Relaxed surfaces of Sr5Cu6O8 (Im-3m)

Miller indices refer to the conventional cell with roughly a = 10.5 Å. A slab's termination, or an adsorbate's site, needn't be the most stable one. Unless it was free, the lattice is the bulk crystal's, which may come from another functional.

A (100) slab (24 Cu, 32 O and 20 Sr atoms), relaxed in r2SCAN with the first 34 atoms held:
76
Lattice="10.3624 0 0 0 10.3624 0 0 0 25.7624" pbc="T T F"
O 0 0 11.507
Sr 2.586 0 11.507
O 5.181 0 11.507
Sr 7.776 0 11.507
O 2.507 2.507 11.507
O 7.855 2.507 11.507
Sr 0 2.586 11.507
Cu 3.807 3.807 11.507
Cu 6.555 3.807 11.507
O 0 5.181 11.507
O 5.181 5.181 11.507
Cu 3.807 6.555 11.507
Cu 6.555 6.555 11.507
Sr 0 7.776 11.507
O 2.507 7.855 11.507
O 7.855 7.855 11.507
Cu 5.181 1.374 12.881
Cu 1.374 5.181 12.881
Cu 8.989 5.181 12.881
Cu 5.181 8.989 12.881
O 2.507 0 14.014
O 7.855 0 14.014
O 0 2.507 14.014
O 0 7.855 14.014
Sr 0 0 14.094
Sr 2.591 2.591 14.098
Sr 7.772 2.591 14.098
Sr 5.181 5.181 14.102
Sr 2.591 7.772 14.098
Sr 7.772 7.772 14.098
O 5.181 2.674 14.181
O 2.674 5.181 14.181
O 7.688 5.181 14.181
O 5.181 7.688 14.181
Cu 6.187 0.824 8.641
Cu 0.824 6.187 8.641
O 5.17 2.431 8.664
O 2.431 5.17 8.664
Sr 2.417 2.417 8.817
Sr 7.718 7.718 8.846
Sr 8.107 2.834 8.856
Sr 5.075 5.075 8.913
O 10.256 7.743 8.916
Sr 2.834 8.107 8.856
O 7.743 10.256 8.916
O 7.533 5.198 9.042
O 5.198 7.533 9.042
Sr 10.274 10.274 8.95
O 2.296 0.004 9.063
O 0.004 2.296 9.063
Cu 8.886 5.271 10.293
Cu 5.271 8.886 10.293
Cu 5.168 1.955 10.509
Cu 1.955 5.168 10.509
Cu 4.149 0.024 14.821
Cu 0.024 4.149 14.821
Cu 10.347 6.609 15.34
Cu 6.609 10.347 15.34
O 5.143 -0.001 16.504
O -0.001 5.143 16.504
O 5.144 5.144 16.574
O 7.638 7.638 16.62
Sr 5.145 2.509 16.708
O 2.608 2.608 16.676
Sr 2.509 5.145 16.708
Sr 7.751 5.241 16.69
Sr 5.241 7.751 16.69
O 7.85 2.691 16.756
O 2.691 7.85 16.756
Cu 8.91 8.91 16.84
O 10.262 10.262 16.85
Cu 8.86 1.162 16.911
Cu 1.318 1.318 16.908
Cu 9.861 3.253 16.915
Cu 1.162 8.86 16.911
Cu 3.253 9.861 16.915

A (110) slab (24 Cu, 32 O and 20 Sr atoms), relaxed in r2SCAN:
76
Lattice="8.9741 0 0 -2.9914 8.4609 0 0 0 30.0547" pbc="T T F"
O 6.333 1.69 7.644
Sr 4.928 6.181 7.8
O 3.648 4.418 8.089
Cu 7.827 2.293 8.423
Cu 6.336 0.152 8.546
Cu 1.283 1.625 8.845
Sr 4.412 2.47 8.947
O 0.227 3.122 9.291
Sr 1.778 5.047 9.35
O 2.681 0.578 9.484
O 3.142 7.106 9.492
O 6.401 6.07 9.645
Cu -1.435 7.522 9.577
Cu 8.413 0.309 9.712
Sr -1.478 4.266 10.998
O 5.709 2.197 11.095
O 0.14 6.173 11.24
Sr 1.457 8.248 11.187
Sr 4.526 6.243 11.339
O 2.873 4.112 11.398
Sr 1.467 2.002 11.557
O 8.69 0.095 11.679
Cu 7.145 1.21 11.657
Cu -1.277 7.107 12.165
Sr 4.493 3.083 13.023
O 5.969 5.143 13.048
O 3.037 1.005 13.142
O 0.068 3.166 13.134
Sr 1.468 5.21 13.139
O 2.981 7.205 13.067
Cu 5.87 8.451 13.496
Cu 5.991 0.35 13.951
Cu 7.53 2.588 13.972
Cu -1.552 5.571 14.093
Cu 0.051 7.911 14.119
O 3.029 4.125 14.756
O 5.96 2.006 14.946
Sr 4.497 6.251 14.968
Sr 1.506 2.021 15.087
O -0.022 6.236 15.109
O -2.953 8.355 15.299
Cu 6.034 3.681 15.936
Cu 4.43 1.34 15.962
Cu 0.008 4.58 16.104
Cu 1.548 6.818 16.083
Cu 2.879 4.22 16.559
Sr 7.451 0.98 16.915
O 6.029 5.236 16.913
O 3.06 7.397 16.92
O 2.977 0.913 17.006
O -0.01 2.974 16.988
Sr -1.49 7.313 17.032
Cu 4.706 2.877 17.889
O 2.708 4.326 18.375
Cu 1.162 5.441 18.398
Sr 4.458 6.233 18.498
Sr 1.535 2.013 18.716
O 5.865 8.342 18.657
O 6.123 1.943 18.815
Sr 7.439 4.017 18.868
O -0.274 6.428 18.96
Sr 4.505 0.036 19.056
Cu 2.431 4.54 20.343
O 3.409 1.839 20.409
Cu 4.548 3.292 20.477
O 0.15 2.876 20.563
O 5.672 4.808 20.57
Sr 7.76 0.816 20.705
O 3.218 7.352 20.764
Sr -1.571 6.7 21.108
Cu 4.275 5.856 21.21
Cu 0.353 4.382 21.509
Cu 1.844 6.524 21.632
O 0.657 0.187 21.965
Sr 1.937 1.951 22.255
O 0.35 5.921 22.411

A (100) slab (24 Cu, 32 O and 20 Sr atoms), relaxed in r2SCAN with the first 38 atoms held:
76
Lattice="10.3624 0 0 0 10.3624 0 0 0 24.3885" pbc="T T F"
Cu 5.181 1.374 10.133
Cu 1.374 5.181 10.133
Cu 8.989 5.181 10.133
Cu 5.181 8.989 10.133
O 0 0 11.507
Sr 2.586 0 11.507
O 5.181 0 11.507
Sr 7.776 0 11.507
O 2.507 2.507 11.507
O 7.855 2.507 11.507
Sr 0 2.586 11.507
Cu 3.807 3.807 11.507
Cu 6.555 3.807 11.507
O 0 5.181 11.507
O 5.181 5.181 11.507
Cu 3.807 6.555 11.507
Cu 6.555 6.555 11.507
Sr 0 7.776 11.507
O 2.507 7.855 11.507
O 7.855 7.855 11.507
Cu 5.181 1.374 12.881
Cu 1.374 5.181 12.881
Cu 8.989 5.181 12.881
Cu 5.181 8.989 12.881
O 2.507 0 14.014
O 7.855 0 14.014
O 0 2.507 14.014
O 0 7.855 14.014
Sr 0 0 14.094
Sr 2.591 2.591 14.098
Sr 7.772 2.591 14.098
Sr 5.181 5.181 14.102
Sr 2.591 7.772 14.098
Sr 7.772 7.772 14.098
O 5.181 2.674 14.181
O 2.674 5.181 14.181
O 7.688 5.181 14.181
O 5.181 7.688 14.181
Cu 4.071 0 8.448
Cu 6.291 0 8.448
Cu 0 4.071 8.448
Cu 0 6.291 8.448
Sr 0 0 8.867
O 2.336 0 8.932
O 8.026 0 8.932
O 0 2.336 8.932
Sr 2.611 2.611 8.924
Sr 7.751 2.611 8.924
Sr 5.181 5.181 8.916
Sr 2.611 7.751 8.924
Sr 7.751 7.751 8.924
O 0 8.026 8.932
O 5.181 2.762 8.954
O 2.762 5.181 8.954
O 7.601 5.181 8.954
O 5.181 7.601 8.954
Cu 3.856 0 15.22
Cu 6.506 0 15.22
Cu 0 3.856 15.22
Cu 0 6.506 15.22
O 5.181 0 16.463
O 0 5.181 16.463
O 2.651 2.651 16.593
O 7.712 2.651 16.593
O 5.181 5.181 16.565
O 2.651 7.712 16.593
O 7.712 7.712 16.593
Sr 5.181 2.52 16.72
Sr 2.52 5.181 16.72
Sr 7.842 5.181 16.72
Sr 5.181 7.842 16.72
O 0 0 16.801
Cu 1.372 1.372 16.806
Cu 8.991 1.372 16.806
Cu 1.372 8.991 16.806
Cu 8.991 8.991 16.806

A (310) slab (48 Cu, 64 O and 40 Sr atoms), relaxed in r2SCAN with the first 57 atoms held:
152
Lattice="10.3624 0 0 -5.1812 16.3845 0 0 0 28.1725" pbc="T T F"
O 2.674 2.484 11.816
O 7.688 2.484 11.816
Cu 0 14.845 11.846
Sr 5.181 2.459 11.892
O -2.674 10.729 11.922
O 2.674 10.729 11.922
Sr 5.181 10.654 11.897
Cu 3.807 7.758 12.38
Cu 6.555 7.758 12.38
O 5.181 4.863 12.609
Sr 2.591 4.915 12.715
Sr 7.772 4.915 12.715
Sr -2.595 13.108 12.715
O 0 13.108 12.715
Sr 2.595 13.108 12.715
O 5.181 13.108 12.715
O 0 4.968 12.82
Cu 1.374 2.073 13.05
Cu 8.989 2.073 13.05
Sr 0 7.372 13.538
O -2.674 15.486 13.508
O 2.674 15.486 13.508
Sr 5.181 15.561 13.533
O 2.507 7.347 13.613
O 7.855 7.347 13.613
Cu 0 11.37 13.584
Cu 3.807 0.335 13.919
Cu 6.555 0.335 13.919
Cu 5.181 5.685 14.254
O 5.181 9.936 14.3
O 0 1.638 14.353
O 5.181 1.638 14.353
O 0 9.725 14.406
Sr -2.591 9.831 14.353
Sr 2.591 9.831 14.353
Cu 0 13.976 14.453
Cu 3.807 2.942 14.788
Cu 6.555 2.942 14.788
Cu 5.181 8.292 15.123
O -2.674 12.315 15.093
O 2.674 12.315 15.093
Sr 0 4.1 15.174
O 2.507 4.175 15.199
O 7.855 4.175 15.199
Sr 5.181 12.29 15.169
Cu 1.374 1.204 15.657
Cu 8.989 1.204 15.657
O 5.181 14.693 15.886
O 0 6.554 15.992
Sr 2.586 6.554 15.992
O 5.181 6.554 15.992
Sr 7.776 6.554 15.992
Sr -2.591 14.746 15.992
Sr 2.591 14.746 15.992
O 0 14.799 16.097
Cu -1.374 11.904 16.327
Cu 1.374 11.904 16.327
O 0 6.873 7.564
Sr 2.768 6.991 7.716
Sr 7.594 6.991 7.716
O 5.181 15.398 7.777
Cu 1.359 0.131 8.108
Cu 9.003 0.131 8.108
O 5.181 7.389 8.087
O 0 14.615 8.304
Sr 5.181 0.601 8.535
Cu 0 5.355 8.505
Sr 0 9.106 8.491
O -2.406 9.093 8.6
O 2.406 9.093 8.6
O 2.794 1.031 8.708
O 7.568 1.031 8.708
Cu 0 1.955 8.69
Cu 5.181 9.214 8.678
Sr 2.698 3.286 9.439
Sr 7.665 3.286 9.439
O 0 3.701 9.368
O 5.181 10.992 9.377
Sr -2.668 11.409 9.361
Sr 2.668 11.409 9.361
Cu -1.306 14.103 9.413
Cu 1.306 14.103 9.413
O 0 11.219 9.511
O 5.181 3.36 9.585
O 2.7 5.759 9.941
O 7.662 5.759 9.941
Sr 5.181 14.081 9.888
Sr 5.181 5.817 10.164
Cu 3.305 8.569 10.175
Cu 7.057 8.569 10.175
O -2.825 13.76 10.346
O 2.825 13.76 10.346
Cu -1.364 6.905 10.496
Cu 1.364 6.905 10.496
O 0 8.18 11.034
Cu 0 12.246 10.989
Sr -2.608 16.344 11.003
Sr 2.608 16.344 11.003
O 5.181 0.125 11.057
Cu 0 1.69 11.087
Cu 0 4.281 11.125
O 5.181 8.169 11.208
O 5.181 16.215 11.159
Cu -1.34 9.537 11.469
Cu 1.34 9.537 11.469
Sr 5.181 0.855 16.823
Sr 0 8.961 16.806
O 2.654 0.79 16.918
O 7.709 0.79 16.918
Cu 5.181 4.88 16.95
O -2.502 8.901 16.856
O 2.502 8.901 16.856
Cu 5.181 16.091 17.087
Cu 3.799 10.112 17.325
Cu 6.564 10.112 17.325
O 0 3.365 17.485
Cu 5.181 8.064 17.595
Sr 2.621 3.319 17.736
Sr 7.741 3.319 17.736
O 0 11.571 17.652
O 5.181 3.232 17.771
O 5.181 11.411 17.793
Cu -3.731 12.663 18.288
Cu 3.731 12.663 18.288
O 2.39 5.726 18.384
O 7.972 5.726 18.384
O -2.524 14.022 18.443
O 2.524 14.022 18.443
Cu 0 1.812 18.472
Sr 0 14.038 18.484
Sr 0 5.56 18.62
Cu -1.514 11.197 18.777
Cu 1.514 11.197 18.777
Cu 5.181 14.457 18.791
O 0 0 19.012
Cu 4.007 6.236 18.959
Cu 6.356 6.236 18.959
O 5.181 0.021 19.146
O 0 7.952 19.051
Sr -2.631 16.365 19.289
Sr 2.631 16.365 19.289
Sr -2.21 8.31 19.385
Sr 2.21 8.31 19.385
O 5.181 7.618 19.555
O -2.889 10.574 19.775
O 2.889 10.574 19.775
O 2.858 2.269 19.998
O 7.505 2.269 19.998
Sr 5.181 2.366 20.102
Sr 5.181 10.299 20.117
Cu 1.148 2.718 20.451
Cu 9.215 2.718 20.451

A (411) slab (60 Cu, 80 O and 50 Sr atoms), relaxed in r2SCAN with the first 88 atoms held:
190
Lattice="14.6547 0 0 -7.3273 15.5437 0 0 0 29.0091" pbc="T T F"
Cu -2.692 14.17 11.937
Cu 2.692 14.17 11.937
O 0 3.454 12.187
Cu 1.943 3.454 12.187
O 3.782 3.454 12.187
O 7.327 3.454 12.187
O 10.873 3.454 12.187
Cu 12.712 3.454 12.187
Sr -3.664 11.226 12.187
Sr 0 11.225 12.191
Sr 3.664 11.226 12.187
Sr 7.327 11.227 12.183
Cu 4.635 8.282 12.437
Cu 10.02 8.282 12.437
Cu 2.692 0.458 12.585
Cu 11.963 0.458 12.585
O -5.555 12.925 12.699
O 5.555 12.925 12.699
Sr 5.498 5.178 12.797
Sr 9.156 5.178 12.797
Cu 0 5.286 12.835
O -1.773 12.87 12.857
O 1.773 12.87 12.857
O 7.327 6.797 13.369
O 3.664 6.908 13.408
O 10.991 6.908 13.408
O 0 7.02 13.448
Sr 0 14.68 13.408
Sr 7.327 14.68 13.408
O 5.555 0.947 13.96
O 9.1 0.947 13.96
Cu 7.327 8.531 13.982
Sr -1.829 8.638 14.02
Sr 1.829 8.638 14.02
O 1.773 0.891 14.117
O 12.882 0.891 14.117
Cu -4.635 13.359 14.231
Cu 4.635 13.359 14.231
Cu 2.692 5.534 14.38
Cu 11.963 5.534 14.38
Sr 0 2.589 14.633
Sr 3.664 2.591 14.629
Sr 7.327 2.592 14.626
Sr 10.991 2.591 14.629
O -3.546 10.362 14.629
O 0 10.362 14.629
O 3.546 10.362 14.629
Cu 5.384 10.362 14.629
O 7.327 10.362 14.629
Cu 9.27 10.362 14.629
Cu -2.692 15.19 14.879
Cu 2.692 15.19 14.879
Cu 4.635 7.366 15.027
Cu 10.02 7.366 15.027
O 5.555 4.29 15.142
O 9.1 4.29 15.142
Sr -1.829 12.087 15.239
Sr 1.829 12.087 15.239
O -1.773 4.234 15.299
O 1.773 4.234 15.299
Cu 7.327 12.194 15.277
O 0 13.705 15.811
Sr 0 6.045 15.851
Sr 7.327 6.045 15.851
O -3.664 13.817 15.851
O 3.664 13.817 15.851
O 7.327 13.928 15.89
O -1.773 7.855 16.402
O 1.773 7.855 16.402
Cu 0 15.439 16.424
Sr 1.829 0.003 16.462
Sr 12.826 0.003 16.462
O 5.555 7.8 16.56
O 9.1 7.8 16.56
Cu 4.635 4.723 16.674
Cu 10.02 4.723 16.674
Cu -4.635 12.443 16.822
Cu 4.635 12.443 16.822
O 0 1.727 17.072
O 3.546 1.727 17.072
Cu 5.384 1.727 17.072
O 7.327 1.727 17.072
Cu 9.27 1.727 17.072
O 11.109 1.727 17.072
Sr -3.664 9.499 17.072
Sr 0 9.5 17.068
Sr 3.664 9.499 17.072
Sr 7.327 9.498 17.076
Cu 5.656 8.194 8.245
Sr -0.106 1.126 8.428
Sr 7.461 0.887 8.519
Cu 10.336 1.08 8.553
Cu 4.431 1.287 8.57
O 7.215 9.031 8.617
Cu 3.145 14.271 8.688
O 3.861 8.453 8.848
O -3.729 8.482 9.01
Sr 9.284 10.194 9.045
O 1.705 2.534 9.069
O 9.158 2.501 9.139
O 5.663 2.553 9.062
O 12.957 2.636 9.172
Sr 5.392 10.704 9.176
Cu -2.587 14.673 9.53
Cu -2.024 12.329 9.599
Cu 1.705 12.483 9.609
O 3.565 12.531 9.575
Sr 3.612 4.187 9.723
Sr 7.361 4.238 9.719
Sr 11.047 4.227 9.714
Sr 0.018 4.352 9.747
Cu 10.117 7.112 9.824
O -3.813 12.072 9.765
O -0.157 12.327 9.802
Cu 4.468 7.031 9.891
O 7.206 12.193 9.91
Cu 2.549 1.228 10.047
Cu 12.093 1.365 10.209
Cu 2.841 8.894 10.325
Sr -5.536 13.656 10.328
Cu -0.233 14.085 10.297
O 5.555 5.661 10.401
O 9.063 5.747 10.377
O -1.691 5.809 10.418
O 1.784 5.813 10.357
Cu -2.729 8.865 10.448
Sr 5.501 13.891 10.45
O -7.249 15.521 10.565
Sr 7.312 7.789 10.843
O 7.31 0.247 10.893
Sr 0.032 7.713 10.962
O -3.763 15.482 11.038
O 11.03 0.014 11.103
Cu 0.031 1.638 11.438
O 5.509 9.644 11.504
O 9.065 9.583 11.518
Sr 5.493 1.74 11.591
Sr 9.195 1.702 11.58
O -1.65 9.51 11.748
O 1.762 9.515 11.66
Cu -2.706 6.434 11.795
Cu 2.728 6.398 11.8
Cu -2.762 6.513 17.203
Cu 2.732 6.544 17.234
Cu -2.306 14.886 17.333
Cu 2.491 14.939 17.399
O -1.71 11.138 17.508
O 1.738 11.257 17.558
O 5.494 11.156 17.769
O 9.108 11.156 17.796
Sr 1.755 3.518 17.892
Sr 12.809 3.469 17.926
O -0.049 5.133 18.083
O 10.87 5.223 18.213
O 3.708 5.253 18.195
Sr 0.022 12.863 18.286
Sr 7.394 12.853 18.285
O 7.413 5.726 18.35
Cu -2.693 12.39 18.391
Cu 2.806 12.551 18.399
O -5.898 14.71 18.806
Cu -0.067 6.682 18.942
Sr 5.438 7.012 18.942
Cu 4.717 3.943 19.03
Sr 9.283 7.015 18.974
Cu -4.245 14.103 19.001
Cu 9.858 3.807 19.057
Cu 7.039 4.125 19.061
O -2.385 14.131 19.141
O 1.905 14.267 19.136
O 3.64 8.723 19.448
Sr 7.732 1.115 19.505
O -0.056 8.408 19.508
O -3.742 8.857 19.519
O 7.276 8.87 19.458
Cu 1.832 8.474 19.566
Cu -1.936 8.555 19.604
Sr 3.926 1.207 19.708
O 5.926 2.711 19.702
Sr 0.145 1.034 19.783
Cu 3.603 14.411 19.809
O 2.069 2.303 19.892
O 13.028 2.504 20.024
Sr 5.382 10.353 20.097
Sr 9.057 10.419 20.137
O 9.402 2.473 20.173
O 7.126 11.934 20.581
O 5.116 14.922 20.652
Cu 6.058 13.392 20.789
Sr 11.401 1.621 21.105
